Relaxed structures from a DFT study of the reaction BH3(g) → BH2* + H* (dissociative adsorption) at the two atoms of one dimer (bare Si and bare Si) on clean Si(001)-2×1

They can include metastable forms and reference structures, such as a clean host or a free molecule. Learned potentials proposed many of the starting structures, and made any amorphous part.

A slab (BH35Si112), relaxed in r2SCAN+rVV10 with the first 64 atoms held:
148
Lattice="15.3748 0 0 0 15.3748 0 0 0 25" pbc="T T F"
H 1.922 0.789 6
H 5.766 0.789 6
H 9.609 0.789 6
H 13.453 0.789 6
H 1.922 3.055 6
H 5.766 3.055 6
H 9.609 3.055 6
H 13.453 3.055 6
H 1.922 4.633 6
H 5.766 4.633 6
H 9.609 4.633 6
H 13.453 4.633 6
H 1.922 6.899 6
H 5.766 6.899 6
H 9.609 6.899 6
H 13.453 6.899 6
H 1.922 8.476 6
H 5.766 8.476 6
H 9.609 8.476 6
H 13.453 8.476 6
H 1.922 10.742 6
H 5.766 10.742 6
H 9.609 10.742 6
H 13.453 10.742 6
H 1.922 12.32 6
H 5.766 12.32 6
H 9.609 12.32 6
H 13.453 12.32 6
H 1.922 14.586 6
H 5.766 14.586 6
H 9.609 14.586 6
H 13.453 14.586 6
Si 1.922 1.922 6.968
Si 5.766 1.922 6.968
Si 9.609 1.922 6.968
Si 13.453 1.922 6.968
Si 1.922 5.766 6.968
Si 5.766 5.766 6.968
Si 9.609 5.766 6.968
Si 13.453 5.766 6.968
Si 1.922 9.609 6.968
Si 5.766 9.609 6.968
Si 9.609 9.609 6.968
Si 13.453 9.609 6.968
Si 1.922 13.453 6.968
Si 5.766 13.453 6.968
Si 9.609 13.453 6.968
Si 13.453 13.453 6.968
Si 0 1.922 8.327
Si 3.844 1.922 8.327
Si 7.687 1.922 8.327
Si 11.531 1.922 8.327
Si 0 5.766 8.327
Si 3.844 5.766 8.327
Si 7.687 5.766 8.327
Si 11.531 5.766 8.327
Si 0 9.609 8.327
Si 3.844 9.609 8.327
Si 7.687 9.609 8.327
Si 11.531 9.609 8.327
Si 0 13.453 8.327
Si 3.844 13.453 8.327
Si 7.687 13.453 8.327
Si 11.531 13.453 8.327
Si 3.861 0 9.687
Si 7.625 0 9.683
Si 11.547 0 9.688
Si 15.311 0 9.682
Si 3.904 3.842 9.68
Si 7.668 3.84 9.679
Si 11.595 3.842 9.681
Si 15.356 3.843 9.686
Si 3.862 7.687 9.688
Si 7.634 7.687 9.686
Si 11.55 7.687 9.687
Si 15.308 7.687 9.685
Si 3.904 11.532 9.68
Si 7.668 11.534 9.679
Si 11.595 11.533 9.681
Si 15.356 11.532 9.686
Si 1.891 0 10.942
Si 9.577 0 10.946
Si 1.952 3.843 10.94
Si 9.634 3.837 10.931
Si 1.89 7.687 10.942
Si 1.952 11.531 10.94
Si 9.634 11.539 10.931
Si 9.588 7.687 10.953
Si 5.74 0 11.144
Si 13.426 0 11.143
Si 5.792 3.838 11.133
Si 13.48 3.843 11.144
Si 5.746 7.687 11.141
Si 5.792 11.536 11.133
Si 13.48 11.531 11.144
Si 13.423 7.687 11.151
Si 1.925 1.922 12.268
Si 9.613 1.923 12.27
Si 9.634 5.747 12.254
Si 1.921 5.764 12.268
Si 1.921 9.61 12.268
Si 9.634 9.627 12.253
Si 1.926 13.452 12.268
Si 9.614 13.452 12.271
Si 5.759 5.757 12.54
Si 5.759 9.617 12.54
Si 5.769 1.924 12.552
Si 13.456 1.92 12.553
Si 13.445 5.759 12.56
Si 13.445 9.615 12.56
Si 5.77 13.451 12.552
Si 13.456 13.455 12.553
Si 0.112 1.814 13.805
Si 7.798 1.806 13.81
Si 3.741 2.032 13.803
Si 11.428 2.026 13.808
Si 11.404 5.645 13.797
Si 3.737 5.656 13.803
Si 7.801 5.785 13.768
Si 0.105 5.87 13.804
Si 0.105 9.503 13.804
Si 7.801 9.589 13.767
Si 3.737 9.72 13.803
Si 11.403 9.731 13.796
Si 3.742 13.344 13.804
Si 11.429 13.351 13.809
Si 0.111 13.558 13.805
Si 7.797 13.568 13.81
Si 2.866 0 14.538
Si 10.533 0.001 14.539
Si 0.996 3.844 14.539
Si 2.858 7.688 14.536
Si 0.996 11.529 14.539
Si 8.728 3.801 14.561
Si 8.727 11.573 14.56
Si 10.744 7.688 14.751
Si 8.395 7.687 15.001
Si 0.643 -0.001 15.259
Si 8.308 0 15.272
Si 3.221 3.844 15.266
Si 10.943 3.835 15.283
Si 0.634 7.686 15.257
Si 3.221 11.532 15.267
Si 10.943 11.54 15.282
H 10.911 7.688 16.35
B 9.529 7.688 16.685
H 9.524 6.647 17.276
H 9.522 8.729 17.274

A slab (BH35Si112), relaxed in r2SCAN+rVV10 with the first 64 atoms held:
148
Lattice="15.3748 0 0 0 15.3748 0 0 0 25" pbc="T T F"
H 1.922 0.789 6
H 5.766 0.789 6
H 9.609 0.789 6
H 13.453 0.789 6
H 1.922 3.055 6
H 5.766 3.055 6
H 9.609 3.055 6
H 13.453 3.055 6
H 1.922 4.633 6
H 5.766 4.633 6
H 9.609 4.633 6
H 13.453 4.633 6
H 1.922 6.899 6
H 5.766 6.899 6
H 9.609 6.899 6
H 13.453 6.899 6
H 1.922 8.476 6
H 5.766 8.476 6
H 9.609 8.476 6
H 13.453 8.476 6
H 1.922 10.742 6
H 5.766 10.742 6
H 9.609 10.742 6
H 13.453 10.742 6
H 1.922 12.32 6
H 5.766 12.32 6
H 9.609 12.32 6
H 13.453 12.32 6
H 1.922 14.586 6
H 5.766 14.586 6
H 9.609 14.586 6
H 13.453 14.586 6
Si 1.922 1.922 6.968
Si 5.766 1.922 6.968
Si 9.609 1.922 6.968
Si 13.453 1.922 6.968
Si 1.922 5.766 6.968
Si 5.766 5.766 6.968
Si 9.609 5.766 6.968
Si 13.453 5.766 6.968
Si 1.922 9.609 6.968
Si 5.766 9.609 6.968
Si 9.609 9.609 6.968
Si 13.453 9.609 6.968
Si 1.922 13.453 6.968
Si 5.766 13.453 6.968
Si 9.609 13.453 6.968
Si 13.453 13.453 6.968
Si 0 1.922 8.327
Si 3.844 1.922 8.327
Si 7.687 1.922 8.327
Si 11.531 1.922 8.327
Si 0 5.766 8.327
Si 3.844 5.766 8.327
Si 7.687 5.766 8.327
Si 11.531 5.766 8.327
Si 0 9.609 8.327
Si 3.844 9.609 8.327
Si 7.687 9.609 8.327
Si 11.531 9.609 8.327
Si 0 13.453 8.327
Si 3.844 13.453 8.327
Si 7.687 13.453 8.327
Si 11.531 13.453 8.327
Si 3.861 0 9.687
Si 7.624 0 9.683
Si 11.546 0 9.688
Si 15.312 0 9.682
Si 3.902 3.842 9.678
Si 7.668 3.84 9.679
Si 11.593 3.842 9.683
Si 15.353 3.843 9.686
Si 3.862 7.687 9.688
Si 7.641 7.687 9.687
Si 11.556 7.687 9.685
Si 15.309 7.687 9.685
Si 3.902 11.533 9.678
Si 7.669 11.535 9.679
Si 11.593 11.533 9.683
Si 15.353 11.531 9.686
Si 1.891 0 10.941
Si 9.575 0 10.946
Si 1.95 3.843 10.939
Si 9.633 3.837 10.935
Si 1.891 7.687 10.942
Si 1.95 11.532 10.939
Si 9.633 11.539 10.936
Si 9.595 7.687 10.953
Si 5.741 0 11.146
Si 13.427 0 11.141
Si 5.79 3.834 11.13
Si 13.478 3.846 11.146
Si 5.749 7.687 11.137
Si 5.79 11.54 11.13
Si 13.478 11.529 11.146
Si 13.427 7.687 11.152
Si 1.926 1.922 12.267
Si 9.613 1.921 12.272
Si 9.656 5.75 12.256
Si 1.921 5.763 12.268
Si 1.921 9.611 12.267
Si 9.656 9.625 12.256
Si 1.926 13.452 12.268
Si 9.613 13.454 12.273
Si 5.749 5.755 12.532
Si 5.748 9.619 12.532
Si 5.769 1.924 12.555
Si 13.457 1.92 12.551
Si 13.44 5.761 12.563
Si 13.44 9.614 12.563
Si 5.77 13.45 12.555
Si 13.458 13.455 12.55
Si 7.796 5.741 13.749
Si 7.796 9.633 13.748
Si 0.112 1.814 13.805
Si 7.797 1.804 13.815
Si 3.74 2.032 13.805
Si 11.431 2.021 13.807
Si 3.734 5.653 13.804
Si 11.407 5.693 13.815
Si 0.103 5.87 13.801
Si 0.103 9.503 13.802
Si 3.734 9.723 13.804
Si 11.406 9.682 13.814
Si 3.741 13.344 13.805
Si 11.432 13.355 13.807
Si 0.112 13.558 13.805
Si 7.797 13.571 13.816
Si 2.863 0 14.539
Si 10.533 0.001 14.541
Si 0.994 3.845 14.539
Si 2.857 7.688 14.533
Si 0.995 11.528 14.539
Si 8.758 3.783 14.561
Si 8.757 11.59 14.561
Si 8.618 7.687 14.749
Si 10.945 7.688 14.986
Si 0.639 -0.001 15.261
Si 8.308 0 15.277
Si 3.219 3.842 15.27
Si 10.967 3.844 15.262
Si 0.635 7.686 15.255
Si 3.22 11.533 15.27
Si 10.966 11.531 15.26
H 8.388 7.686 16.334
B 9.782 7.689 16.67
H 9.763 6.651 17.265
H 9.761 8.73 17.261
